Relaxed surfaces of Ag2MgGeTe4 (I-4)

Miller indices refer to the conventional cell with roughly a = 6.5 Å, c = 12.3 Å. A slab's termination, or an adsorbate's site, needn't be the most stable one. Unless it was free, the lattice is the bulk crystal's, which may come from another functional.

A (101) slab (12 Ag, 6 Ge, 6 Mg and 24 Te atoms), relaxed in r2SCAN with the first 26 atoms held:
48
Lattice="7.6965 0 0 -2.3569 11.6565 0 0 0 31.4954" pbc="T T F"
Mg 3.848 5.288 11.474
Mg -1.178 11.117 11.474
Te -0.046 1.888 12.093
Te 2.624 7.716 12.093
Ag 5.027 1.223 12.898
Ag 0 7.051 12.898
Te 3.803 3.633 13.718
Te -1.224 9.461 13.718
Ag 1.178 2.986 14.323
Ag 3.848 8.814 14.323
Te -0.19 5.271 15.083
Te 2.479 11.1 15.083
Ge 5.027 4.749 15.748
Ge 0 10.577 15.748
Te 1.147 1.151 16.398
Te 3.816 6.979 16.398
Mg 6.205 0.683 17.172
Mg 1.178 6.511 17.172
Te 4.981 3.111 17.792
Te -0.046 8.939 17.792
Ag 2.357 2.446 18.597
Ag 5.027 8.274 18.597
Te 1.133 4.856 19.416
Te 3.803 10.684 19.416
Ag 6.205 4.209 20.022
Ag 1.178 10.037 20.022
Te 1.709 8.498 7.799
Te 6.568 2.937 7.867
Ag 6.966 0.416 8.459
Ag -0.483 7.698 9.053
Ag 4.346 2.055 9.207
Te 2.523 4.13 9.319
Te 5.215 9.701 9.442
Ge 2.664 9.29 9.977
Ge 0.105 3.578 10.055
Te 6.5 5.754 10.781
Te 1.478 11.547 10.754
Te 2.172 0.697 20.711
Te 4.788 6.516 20.799
Mg -1.661 8.956 21.149
Ge 7.332 0.444 21.401
Ge 2.275 6.033 21.427
Mg 3.545 2.663 22.031
Te 0.767 8.04 22.237
Te 6.276 2.604 22.295
Ag 2.824 9.642 22.521
Te 5.204 10.43 23.367
Te 2.365 4.575 23.507

A (116) slab (12 Ag, 6 Ge, 6 Mg and 24 Te atoms), relaxed in r2SCAN with the first 20 atoms held:
48
Lattice="9.066 0 0 0 14.9539 0 0 0 27.5982" pbc="T T F"
Te 4.522 5.386 11.346
Te 0.011 5.163 11.449
Te 2.389 12.803 11.482
Te 6.677 12.782 11.492
Ag 2.266 5.942 12.856
Mg 6.799 5.942 12.856
Ag 0 13.419 12.856
Ge 4.533 13.419 12.856
Te 9.055 1.264 13.232
Te 4.544 1.041 13.334
Te 2.144 8.66 13.377
Te 6.922 8.68 13.368
Mg 2.266 1.82 14.742
Ag 6.799 1.82 14.742
Ge 0 9.297 14.742
Ag 4.533 9.297 14.742
Te 4.522 12.096 15.117
Te 0.011 11.872 15.22
Te 6.677 4.538 15.263
Te 2.389 4.558 15.253
Te 6.088 6.311 7.415
Te 2.023 7.016 8.109
Ag 6.499 3.958 8.55
Te 0.703 9.299 8.977
Ag 8.252 6.333 9.101
Te 2.062 2.469 9.294
Ge 4.434 7.053 9.279
Te 7.005 1.611 9.615
Te 5.061 9.474 9.849
Ag 2.62 0.048 10.057
Ag 4.539 2.476 10.705
Ag 7.737 8.804 10.735
Ge 9.048 2.567 10.884
Mg 2.61 10.059 10.897
Mg 6.91 13.601 14.81
Mg 2.304 7.368 15.965
Ag 2.219 13.109 16.08
Ge 4.577 5.242 16.686
Ag 0.016 5.336 16.823
Te 9.051 8.175 17.083
Te 7.137 0.325 17.195
Te 2.257 0.569 17.187
Te 4.688 7.776 17.175
Ag 4.719 1.517 17.821
Mg 7.072 3.161 17.823
Ge 0.254 1.084 18.941
Te 4.676 4.055 18.94
Te 0.259 3.765 19.143

A (103) slab (12 Ag, 6 Ge, 6 Mg and 24 Te atoms), relaxed in r2SCAN with the first 18 atoms held:
48
Lattice="11.8924 0 0 3.4557 12.3468 0 0 0 24.8452" pbc="T T F"
Ge 9.962 0.54 10.682
Ge 11.69 6.714 10.682
Te 0.496 1.427 11.119
Te 2.223 7.6 11.119
Ag 4.016 5.533 11.552
Ag 5.744 11.706 11.552
Te 4.799 0.403 12.08
Te 6.527 6.576 12.08
Ag 8.234 4.352 12.423
Ag 9.962 10.526 12.423
Te 10.839 5.386 12.774
Te 12.567 11.559 12.774
Mg 12.453 3.172 13.293
Mg 14.18 9.345 13.293
Te 3.182 4.02 13.718
Te 4.91 10.193 13.718
Ge 4.779 1.991 14.163
Ge 6.506 8.164 14.163
Te 6.836 5.678 7.88
Te 8.874 12.332 7.864
Te 11.774 5.71 8.28
Te 13.476 11.646 8.454
Ge 6.374 12.334 8.603
Ag 9.268 4.724 8.652
Ag 10.924 10.809 8.833
Te 4.647 4.383 9.082
Ag 12.141 3.359 9.349
Te 5.79 9.884 9.325
Ag 3.062 9.645 9.517
Mg 7.491 7.692 9.698
Mg 5.786 1.935 9.791
Te 8.458 2.623 10.235
Te 10.022 8.712 10.295
Te 7.284 2.654 14.499
Te 9.029 8.928 14.601
Ag 9.011 0.525 15.218
Ag 3.41 6.365 15.244
Ag 10.73 6.751 15.233
Ag 5.114 12.28 15.502
Te 11.294 2.143 15.626
Te 13.195 8.173 15.631
Mg 7.946 5.021 15.727
Mg 9.314 11.182 16.119
Te 5.929 6.879 16.322
Te 4.036 0.909 16.423
Ge 13.783 10.668 16.518
Te 10.453 4.541 16.909
Te 11.597 11.643 17.571
